Relaxed structures from a DFT study of W on Mo's site at the 1/2⟨111⟩ 71° mixed dislocation in Mo (Im-3m)

They can include metastable forms and reference structures, such as a clean host or a free molecule. Learned potentials proposed many of the starting structures, and made any amorphous part.

The defect in the dipole's cell (Mo608W), relaxed in PBEsol with the first 420 atoms held:
609
Lattice="37.2058 0 -0.4518 1.2365 31.0146 0.4354 0 0 8.1315" pbc="T T T"
Mo 36.503 13.11 -0.17
Mo 28.993 4.07 -0.117
Mo 36.82 4.25 -0.085
Mo 21.181 4.267 -0.144
Mo 25.13 6.333 -0.12
Mo 32.86 6.316 -0.112
Mo 17.371 6.608 -0.111
Mo 28.992 8.49 -0.117
Mo 36.648 8.634 -0.127
Mo 21.357 8.67 -0.1
Mo 32.789 10.741 -0.128
Mo 25.204 10.775 -0.101
Mo 28.992 12.929 -0.115
Mo 21.506 13.174 -0.055
Mo 13.905 9.036 0.001
Mo 17.725 11.089 -0.047
Mo 14.124 13.567 0.037
Mo 17.855 15.637 0.018
Mo 10.41 11.468 0.111
Mo 10.399 15.875 0.106
Mo 6.924 9.01 0.228
Mo 6.688 13.537 0.182
Mo 2.95 15.581 0.2
Mo 3.434 6.584 0.337
Mo 3.089 11.046 0.273
Mo 3.693 2.279 0.429
Mo 7.634 4.643 0.438
Mo 38.205 30.953 0.424
Mo 7.77 0.3 0.521
Mo 15.705 0.194 0.643
Mo 11.747 2.535 0.604
Mo 19.779 2.158 0.719
Mo 15.888 4.507 0.737
Mo 11.963 6.821 0.708
Mo 35.222 15.301 0.719
Mo 35.569 2.031 0.842
Mo 31.592 4.093 0.797
Mo 23.794 4.17 0.767
Mo 27.705 6.286 0.785
Mo 35.445 6.386 0.794
Mo 19.969 6.503 0.786
Mo 31.546 8.502 0.784
Mo 23.896 8.584 0.795
Mo 16.336 8.886 0.841
Mo 27.727 10.72 0.792
Mo 35.31 10.815 0.764
Mo 20.198 10.967 0.831
Mo 31.505 12.939 0.774
Mo 23.987 13.062 0.827
Mo 16.582 13.432 0.902
Mo 20.321 15.509 0.894
Mo 5.072 28.987 0.946
Mo 9.275 9.206 1.041
Mo 12.848 11.391 0.952
Mo 9.16 13.642 1.036
Mo 12.898 15.846 0.98
Mo 16.654 17.957 0.961
Mo 9.136 18.08 1.014
Mo 5.331 20.204 1.024
Mo 12.914 20.298 0.997
Mo 16.745 22.435 0.993
Mo 9.094 22.517 1.004
Mo 5.196 24.632 0.994
Mo 12.935 24.733 1.003
Mo 16.847 26.849 1.021
Mo 9.049 26.926 0.991
Mo 12.955 29.146 1.013
Mo 5.542 11.198 1.137
Mo 5.418 15.718 1.07
Mo 1.664 17.777 1.082
Mo 6.079 6.699 1.244
Mo 1.978 8.735 1.219
Mo 1.771 13.242 1.159
Mo 2.253 4.361 1.279
Mo 2.436 0.066 1.365
Mo 6.379 2.417 1.367
Mo 10.411 0.344 1.469
Mo 10.405 4.759 1.465
Mo 18.37 0.067 1.57
Mo 14.434 2.425 1.569
Mo 37.691 15.438 1.589
Mo 26.396 4.1 1.68
Mo 34.199 4.157 1.712
Mo 18.549 4.379 1.656
Mo 30.28 6.28 1.691
Mo 22.553 6.41 1.687
Mo 14.726 6.717 1.691
Mo 26.442 8.519 1.693
Mo 34.1 8.553 1.686
Mo 18.83 8.77 1.719
Mo 30.258 10.707 1.687
Mo 22.694 10.862 1.719
Mo 26.483 12.975 1.71
Mo 34.012 13.005 1.66
Mo 15.277 11.234 1.798
Mo 19.039 13.299 1.776
Mo 19.135 17.845 1.843
Mo 11.562 9.219 1.891
Mo 11.65 13.653 1.893
Mo 7.902 15.827 1.942
Mo 15.384 15.757 1.855
Mo 11.649 18.09 1.903
Mo 15.437 20.244 1.889
Mo 7.852 20.278 1.916
Mo 3.993 22.384 1.915
Mo 11.648 22.529 1.905
Mo 7.78 24.703 1.9
Mo 15.511 24.686 1.909
Mo 3.821 26.769 1.873
Mo 11.648 26.949 1.905
Mo 7.714 29.086 1.871
Mo 15.577 29.082 1.937
Mo 7.973 11.368 1.982
Mo 4.231 13.387 2.03
Mo 4.138 17.908 1.959
Mo 0.83 6.478 2.149
Mo 4.482 8.855 2.097
Mo 0.609 10.919 2.105
Mo 1.02 2.149 2.216
Mo 4.919 4.491 2.198
Mo 8.834 6.815 2.218
Mo 5.109 0.192 2.293
Mo 9.07 2.532 2.331
Mo 13.05 0.301 2.416
Mo 17.114 2.289 2.507
Mo 13.177 4.653 2.495
Mo 36.503 13.11 2.54
Mo 28.993 4.07 2.593
Mo 36.82 4.25 2.625
Mo 21.181 4.267 2.567
Mo 25.13 6.333 2.59
Mo 32.86 6.316 2.599
Mo 17.371 6.608 2.6
Mo 28.992 8.49 2.594
Mo 36.648 8.634 2.584
Mo 21.357 8.67 2.61
Mo 32.789 10.741 2.583
Mo 25.204 10.775 2.61
Mo 28.992 12.929 2.596
Mo 13.905 9.036 2.712
Mo 17.725 11.089 2.663
Mo 21.506 13.174 2.656
Mo 14.124 13.567 2.748
Mo 17.855 15.637 2.729
Mo 2.414 28.87 2.735
Mo 10.41 11.467 2.822
Mo 10.399 15.875 2.816
Mo 6.629 18.014 2.839
Mo 14.158 18.044 2.789
Mo 2.826 20.1 2.846
Mo 17.947 20.157 2.78
Mo 10.383 20.311 2.812
Mo 6.541 22.465 2.813
Mo 14.199 22.5 2.805
Mo 2.604 24.541 2.802
Mo 10.36 24.739 2.807
Mo 6.441 26.862 2.786
Mo 14.244 26.919 2.819
Mo 10.339 29.147 2.796
Mo 6.924 9.01 2.939
Mo 6.688 13.537 2.893
Mo 2.95 15.581 2.911
Mo 18.212 28.98 2.86
Mo 3.434 6.584 3.047
Mo 3.089 11.046 2.983
Mo 3.693 2.279 3.139
Mo 7.634 4.643 3.148
Mo 38.205 30.953 3.135
Mo 7.77 0.3 3.232
Mo 11.747 2.535 3.315
Mo 15.705 0.194 3.353
Mo 19.779 2.158 3.43
Mo 15.888 4.507 3.448
Mo 11.963 6.821 3.419
Mo 35.222 15.301 3.429
Mo 31.592 4.093 3.508
Mo 23.794 4.17 3.477
Mo 27.705 6.286 3.495
Mo 35.445 6.386 3.505
Mo 19.969 6.503 3.497
Mo 31.546 8.502 3.495
Mo 23.896 8.584 3.505
Mo 27.727 10.72 3.502
Mo 35.31 10.815 3.475
Mo 20.198 10.967 3.542
Mo 31.505 12.939 3.485
Mo 23.987 13.062 3.537
Mo 35.569 2.031 3.553
Mo 16.336 8.886 3.552
Mo 16.582 13.432 3.612
Mo 20.321 15.509 3.605
Mo 12.848 11.391 3.662
Mo 9.16 13.642 3.746
Mo 12.898 15.846 3.691
Mo 16.654 17.957 3.672
Mo 9.136 18.08 3.725
Mo 5.331 20.204 3.735
Mo 12.914 20.298 3.707
Mo 16.745 22.435 3.704
Mo 9.094 22.517 3.714
Mo 5.196 24.632 3.704
Mo 12.935 24.733 3.714
Mo 16.847 26.849 3.732
Mo 9.049 26.926 3.701
Mo 5.072 28.987 3.657
Mo 12.955 29.146 3.724
Mo 9.274 9.205 3.752
Mo 5.542 11.198 3.848
Mo 5.418 15.718 3.78
Mo 1.664 17.777 3.792
Mo 1.978 8.735 3.929
Mo 1.771 13.242 3.869
Mo 2.253 4.361 3.99
Mo 6.079 6.699 3.954
Mo 2.436 0.066 4.075
Mo 6.379 2.417 4.078
Mo 10.411 0.344 4.179
Mo 10.405 4.759 4.176
Mo 18.37 0.067 4.28
Mo 14.434 2.425 4.279
Mo 37.691 15.438 4.299
Mo 26.396 4.1 4.39
Mo 34.199 4.157 4.423
Mo 18.549 4.379 4.367
Mo 30.28 6.28 4.402
Mo 22.553 6.41 4.398
Mo 14.726 6.717 4.402
Mo 26.442 8.519 4.404
Mo 34.1 8.553 4.396
Mo 18.83 8.77 4.429
Mo 30.258 10.707 4.397
Mo 22.694 10.862 4.429
Mo 26.483 12.975 4.42
Mo 34.012 13.005 4.37
Mo 15.277 11.234 4.509
Mo 19.039 13.299 4.487
Mo 11.562 9.219 4.602
Mo 11.65 13.653 4.603
Mo 15.384 15.757 4.565
Mo 19.135 17.845 4.553
Mo 11.649 18.09 4.613
Mo 15.437 20.244 4.6
Mo 7.852 20.278 4.627
Mo 3.993 22.384 4.626
Mo 11.648 22.529 4.616
Mo 7.78 24.703 4.61
Mo 15.511 24.686 4.619
Mo 3.821 26.769 4.584
Mo 11.648 26.949 4.616
Mo 7.714 29.086 4.581
Mo 15.577 29.082 4.647
Mo 7.973 11.368 4.693
Mo 4.231 13.387 4.741
Mo 7.902 15.827 4.653
Mo 4.138 17.908 4.669
Mo 4.482 8.855 4.808
Mo 0.609 10.919 4.816
Mo 1.02 2.149 4.926
Mo 4.919 4.491 4.909
Mo 0.83 6.478 4.86
Mo 8.834 6.815 4.928
Mo 5.109 0.192 5.004
Mo 9.07 2.532 5.041
Mo 13.05 0.301 5.126
Mo 17.114 2.289 5.218
Mo 13.177 4.653 5.205
Mo 28.993 4.07 5.304
Mo 36.82 4.25 5.336
Mo 21.181 4.267 5.277
Mo 25.13 6.333 5.301
Mo 32.86 6.316 5.309
Mo 17.371 6.608 5.31
Mo 28.992 8.49 5.304
Mo 36.648 8.634 5.294
Mo 21.357 8.67 5.321
Mo 32.788 10.741 5.293
Mo 25.204 10.775 5.32
Mo 28.992 12.929 5.307
Mo 36.503 13.11 5.251
Mo 13.905 9.036 5.422
Mo 17.725 11.089 5.374
Mo 21.506 13.174 5.366
Mo 17.855 15.637 5.439
Mo 2.414 28.87 5.445
Mo 10.41 11.467 5.532
Mo 14.124 13.567 5.459
Mo 10.399 15.875 5.527
Mo 14.158 18.044 5.5
Mo 17.947 20.157 5.49
Mo 10.383 20.311 5.522
Mo 6.541 22.465 5.524
Mo 14.199 22.5 5.516
Mo 2.604 24.541 5.512
Mo 10.36 24.739 5.518
Mo 6.441 26.862 5.497
Mo 14.244 26.919 5.529
Mo 10.339 29.147 5.507
Mo 6.924 9.01 5.649
Mo 6.688 13.537 5.603
Mo 2.95 15.581 5.621
Mo 6.629 18.014 5.55
Mo 2.826 20.1 5.556
Mo 18.212 28.98 5.57
Mo 3.089 11.046 5.694
Mo 3.693 2.279 5.85
Mo 3.434 6.584 5.758
Mo 38.205 30.953 5.845
Mo 7.77 0.3 5.942
Mo 7.634 4.642 5.859
Mo 11.747 2.535 6.025
Mo 15.705 0.194 6.064
Mo 19.779 2.158 6.14
Mo 11.963 6.821 6.129
Mo 35.222 15.301 6.14
Mo 31.592 4.093 6.218
Mo 23.794 4.17 6.188
Mo 15.888 4.507 6.158
Mo 27.705 6.286 6.206
Mo 35.445 6.386 6.215
Mo 19.969 6.503 6.207
Mo 31.546 8.502 6.205
Mo 23.896 8.584 6.216
Mo 27.727 10.72 6.213
Mo 35.31 10.815 6.185
Mo 31.505 12.939 6.195
Mo 23.987 13.062 6.248
Mo 35.569 2.031 6.263
Mo 16.336 8.886 6.262
Mo 20.198 10.967 6.252
Mo 16.582 13.432 6.323
Mo 20.321 15.509 6.315
Mo 12.848 11.39 6.373
Mo 12.898 15.846 6.401
Mo 16.654 17.957 6.382
Mo 9.136 18.08 6.435
Mo 5.331 20.204 6.445
Mo 12.914 20.298 6.418
Mo 16.745 22.435 6.415
Mo 9.094 22.517 6.425
Mo 5.196 24.632 6.415
Mo 12.935 24.733 6.424
Mo 16.847 26.849 6.442
Mo 9.049 26.926 6.412
Mo 5.072 28.987 6.367
Mo 12.955 29.146 6.434
Mo 9.274 9.206 6.463
Mo 9.16 13.642 6.457
Mo 5.418 15.718 6.491
Mo 1.664 17.777 6.503
Mo 1.978 8.735 6.64
Mo 5.542 11.198 6.558
Mo 1.771 13.242 6.58
Mo 2.253 4.361 6.7
Mo 6.079 6.699 6.665
Mo 2.436 0.066 6.786
Mo 6.379 2.417 6.789
Mo 10.411 0.344 6.89
Mo 10.405 4.758 6.887
Mo 18.37 0.067 6.991
Mo 14.434 2.425 6.99
Mo 37.691 15.438 7.009
Mo 26.396 4.1 7.101
Mo 34.199 4.157 7.134
Mo 18.549 4.379 7.078
Mo 30.28 6.28 7.113
Mo 22.553 6.41 7.109
Mo 14.726 6.717 7.113
Mo 26.442 8.519 7.115
Mo 34.1 8.553 7.107
Mo 18.83 8.77 7.14
Mo 30.258 10.707 7.108
Mo 22.694 10.862 7.14
Mo 26.483 12.975 7.131
Mo 34.012 13.005 7.081
Mo 15.277 11.234 7.22
Mo 19.039 13.299 7.198
Mo 11.562 9.219 7.313
Mo 11.65 13.653 7.314
Mo 15.384 15.757 7.276
Mo 19.135 17.845 7.264
Mo 11.649 18.09 7.324
Mo 15.437 20.244 7.311
Mo 7.852 20.278 7.338
Mo 3.993 22.384 7.337
Mo 11.648 22.529 7.327
Mo 7.78 24.703 7.321
Mo 15.511 24.686 7.33
Mo 3.821 26.769 7.295
Mo 11.648 26.949 7.327
Mo 7.714 29.086 7.292
Mo 7.973 11.368 7.404
Mo 7.902 15.827 7.364
Mo 4.138 17.908 7.38
Mo 15.577 29.082 7.358
Mo 4.482 8.855 7.519
Mo 0.609 10.919 7.527
Mo 4.231 13.387 7.452
Mo 1.02 2.149 7.637
Mo 4.919 4.491 7.62
Mo 0.83 6.478 7.571
Mo 8.834 6.815 7.639
Mo 5.109 0.192 7.715
Mo 13.05 0.301 7.837
Mo 9.07 2.532 7.752
Mo 17.114 2.289 7.929
Mo 13.177 4.653 7.916
Mo 14.158 18.044 8.211
Mo 17.947 20.157 8.201
Mo 10.383 20.311 8.233
Mo 6.541 22.465 8.235
Mo 14.199 22.5 8.227
Mo 2.604 24.541 8.223
Mo 10.36 24.739 8.229
Mo 6.441 26.862 8.208
Mo 14.244 26.919 8.24
Mo 2.414 28.87 8.156
Mo 10.339 29.147 8.218
Mo 6.629 18.014 8.261
Mo 2.826 20.1 8.267
Mo 18.212 28.98 8.281
Mo 32.739 15.192 -0.154
Mo 25.063 1.938 -0.149
Mo 32.927 1.933 -0.083
Mo 25.257 15.262 -0.066
Mo 21.602 17.72 0.012
Mo 25.365 19.786 -0.008
Mo 21.811 22.249 0.07
Mo 25.917 24.303 0.099
Mo 22.091 26.64 0.132
Mo 26.206 28.595 0.219
Mo 22.271 30.952 0.219
Mo 30.231 26.263 0.319
Mo 30.23 30.676 0.319
Mo 34.261 28.601 0.421
Mo 34.56 24.319 0.545
Mo 35.099 19.819 0.652
Mo 31.369 21.813 0.749
Mo 27.685 1.874 0.775
Mo 27.742 15.172 0.808
Mo 31.481 17.375 0.753
Mo 27.793 19.627 0.838
Mo 24.06 17.587 0.887
Mo 24.306 22.133 0.948
Mo 20.443 20.052 0.958
Mo 1.457 22.284 1.022
Mo 20.672 24.515 1.003
Mo 1.182 26.657 0.961
W 28.667 24.195 1.079
Mo 24.751 26.513 1.051
Mo 20.861 28.861 1.069
Mo 24.935 30.826 1.145
Mo 28.893 28.488 1.184
Mo 33.005 26.375 1.349
Mo 32.871 30.719 1.267
Mo 36.948 28.739 1.36
Mo 37.552 19.973 1.516
Mo 37.206 24.435 1.452
Mo 22.428 2.039 1.639
Mo 33.953 17.482 1.607
Mo 33.718 22.008 1.562
Mo 30.302 1.872 1.703
Mo 30.241 15.144 1.683
Mo 30.233 19.549 1.678
Mo 22.786 15.382 1.77
Mo 26.517 17.452 1.752
Mo 22.916 19.93 1.836
Mo 26.74 21.986 1.788
Mo 19.284 22.348 1.889
Mo 23.27 24.411 1.899
Mo 19.46 26.752 1.932
Mo 27.461 26.371 2.007
Mo 23.526 28.731 1.992
Mo 27.59 30.719 2.083
Mo 31.57 28.487 2.167
Mo 35.532 30.826 2.206
Mo 31.794 24.205 2.277
Mo 35.721 26.527 2.301
Mo 36.159 22.163 2.403
Mo 36.411 17.631 2.469
Mo 32.67 19.649 2.517
Mo 25.063 1.938 2.562
Mo 32.926 1.933 2.628
Mo 32.739 15.192 2.557
Mo 25.257 15.262 2.644
Mo 28.991 17.364 2.607
Mo 29.083 21.8 2.607
Mo 21.603 17.72 2.723
Mo 25.365 19.786 2.701
Mo 21.811 22.249 2.781
Mo 25.915 24.303 2.808
Mo 18.089 24.609 2.812
Mo 22.092 26.64 2.843
Mo 26.205 28.597 2.931
Mo 22.271 30.952 2.929
Mo 30.23 26.259 3.03
Mo 30.23 30.676 3.03
Mo 34.26 28.601 3.131
Mo 34.559 24.319 3.255
Mo 35.1 19.819 3.363
Mo 27.685 1.874 3.485
Mo 27.742 15.172 3.519
Mo 31.481 17.375 3.464
Mo 27.795 19.628 3.548
Mo 31.371 21.81 3.46
Mo 24.06 17.587 3.598
Mo 20.443 20.052 3.668
Mo 24.306 22.133 3.658
Mo 1.457 22.284 3.733
Mo 20.672 24.515 3.713
Mo 1.182 26.657 3.671
Mo 28.675 24.196 3.789
Mo 24.752 26.513 3.762
Mo 20.862 28.861 3.78
Mo 28.892 28.485 3.894
Mo 24.935 30.826 3.856
Mo 32.871 30.718 3.978
Mo 33.005 26.375 4.06
Mo 36.948 28.739 4.07
Mo 37.552 19.973 4.227
Mo 37.206 24.435 4.163
Mo 22.428 2.039 4.35
Mo 33.953 17.481 4.317
Mo 33.719 22.007 4.272
Mo 30.302 1.873 4.413
Mo 30.241 15.144 4.393
Mo 30.232 19.55 4.388
Mo 22.786 15.382 4.481
Mo 26.517 17.452 4.462
Mo 22.917 19.93 4.547
Mo 26.737 21.982 4.499
Mo 19.284 22.349 4.599
Mo 23.27 24.411 4.61
Mo 19.46 26.752 4.643
Mo 27.462 26.367 4.717
Mo 23.526 28.731 4.702
Mo 27.591 30.719 4.794
Mo 31.569 28.487 4.877
Mo 35.532 30.826 4.916
Mo 31.802 24.203 4.988
Mo 35.72 26.527 5.011
Mo 36.159 22.163 5.113
Mo 36.411 17.631 5.18
Mo 32.669 19.649 5.228
Mo 25.063 1.938 5.272
Mo 32.926 1.933 5.338
Mo 32.739 15.192 5.267
Mo 28.991 17.364 5.317
Mo 29.081 21.799 5.319
Mo 25.257 15.262 5.355
Mo 21.603 17.72 5.433
Mo 25.365 19.786 5.412
Mo 21.811 22.249 5.491
Mo 25.915 24.302 5.518
Mo 18.089 24.609 5.522
Mo 22.092 26.64 5.554
Mo 26.206 28.595 5.641
Mo 22.271 30.952 5.64
Mo 30.233 26.262 5.74
Mo 30.23 30.676 5.74
Mo 34.261 28.601 5.842
Mo 34.559 24.319 5.966
Mo 35.099 19.819 6.073
Mo 27.685 1.874 6.196
Mo 27.742 15.172 6.229
Mo 31.481 17.375 6.174
Mo 31.369 21.812 6.169
Mo 24.06 17.587 6.308
Mo 27.793 19.627 6.258
Mo 20.443 20.052 6.379
Mo 24.306 22.133 6.369
Mo 1.457 22.284 6.443
Mo 20.672 24.515 6.423
Mo 1.182 26.657 6.382
Mo 28.678 24.198 6.505
Mo 24.752 26.513 6.472
Mo 20.861 28.861 6.49
Mo 28.893 28.485 6.605
Mo 24.935 30.826 6.566
Mo 32.871 30.719 6.688
Mo 33.004 26.375 6.77
Mo 36.948 28.739 6.781
Mo 37.552 19.973 6.937
Mo 37.206 24.435 6.873
Mo 33.953 17.481 7.028
Mo 33.718 22.007 6.983
Mo 30.302 1.872 7.123
Mo 22.428 2.039 7.06
Mo 30.241 15.144 7.104
Mo 30.232 19.549 7.098
Mo 22.786 15.382 7.191
Mo 26.517 17.452 7.173
Mo 26.738 21.983 7.209
Mo 22.917 19.93 7.257
Mo 19.284 22.349 7.31
Mo 23.27 24.411 7.321
Mo 27.463 26.367 7.426
Mo 19.46 26.752 7.353
Mo 23.526 28.731 7.413
Mo 27.59 30.719 7.504
Mo 31.571 28.489 7.588
Mo 35.532 30.826 7.627
Mo 31.799 24.204 7.7
Mo 35.72 26.527 7.722
Mo 36.159 22.163 7.823
Mo 36.411 17.631 7.89
Mo 32.669 19.65 7.939
Mo 28.991 17.364 8.028
Mo 29.083 21.792 8.027
Mo 18.089 24.609 8.233
